Relaxed surfaces of GeMg2S4 (I-4)

Miller indices refer to the conventional cell with roughly a = 5.5 Å, c = 10.6 Å. A slab's termination, or an adsorbate's site, needn't be the most stable one. Unless it was free, the lattice is the bulk crystal's, which may come from another functional.

A (112) slab (4 Ge, 8 Mg and 16 S atoms), relaxed in r2SCAN with the first 10 atoms held:
28
Lattice="6.7061 0 0 0 7.6272 0 0 0 26.8124" pbc="T T F"
Ge 2.369 0 11.156
Mg 5.722 1.907 11.156
Mg 2.369 3.814 11.156
S 2.493 0.1 13.379
S 5.839 5.571 13.434
S 5.726 2.056 13.598
S 2.323 3.714 13.624
Mg 0.2 0 14.293
Ge 0.2 3.814 14.293
Mg 3.553 5.72 14.293
S 6.428 3.858 7.055
S 3.551 6.174 7.215
S 3.019 2.887 7.297
Ge 4.58 4.273 8.041
Mg 1.587 4.964 7.969
Mg 3.544 0.749 8.258
S 1.301 1.732 10.246
S 4.685 4.017 10.309
S 4.454 0.006 10.401
S 1.235 5.851 10.357
S 0.446 3.919 16.517
S 0.331 0.006 16.707
S 3.591 6.08 16.657
Mg 1.735 1.91 17.064
Ge 5.004 7.472 17.728
Mg 5.024 4.377 17.814
S 4.003 1.929 17.907
S 5.394 6.222 19.452

A (001) slab (6 Ge, 12 Mg and 24 S atoms), relaxed in r2SCAN with the first 16 atoms held:
42
Lattice="5.3932 0 0 0 10.7864 0 0 0 30.8684" pbc="T T F"
Mg 0 2.697 12.676
Mg 0 8.09 12.676
S 1.314 1.172 14.068
S 4.08 4.221 14.068
S 1.314 6.566 14.068
S 4.08 9.614 14.068
Ge 0 0 15.434
Mg 2.697 2.697 15.434
Ge 0 5.393 15.434
Mg 2.697 8.09 15.434
S 4.221 1.314 16.8
S 1.172 4.08 16.8
S 4.221 6.707 16.8
S 1.172 9.473 16.8
Mg 2.697 0 18.192
Mg 2.697 5.393 18.192
Mg 1.578 9.626 8.34
S 3.763 3.801 8.391
S 1.527 7.061 8.477
S 1.232 1.254 8.615
S 4.029 9.329 8.721
Mg 5.322 5.275 9.592
Ge 2.625 2.653 9.819
Ge 2.842 7.88 10.044
Mg 5.156 0.163 10.223
S 1.361 3.982 11.106
S 3.989 6.57 11.33
S 1.562 9.333 11.255
S 3.64 1.469 11.474
S 1.636 7.257 19.397
S 1.225 1.406 19.54
S 3.907 3.796 19.496
S 4.162 9.516 19.855
Ge 2.426 2.746 20.803
Ge 2.761 8.246 21.045
Mg 0.106 7.741 21.098
Mg 5.364 0.35 21.325
Mg 4.449 4.371 21.848
S 1.46 4.272 22.055
S 3.795 1.9 22.373
S 3.826 6.844 22.416
S 1.409 9.337 22.4
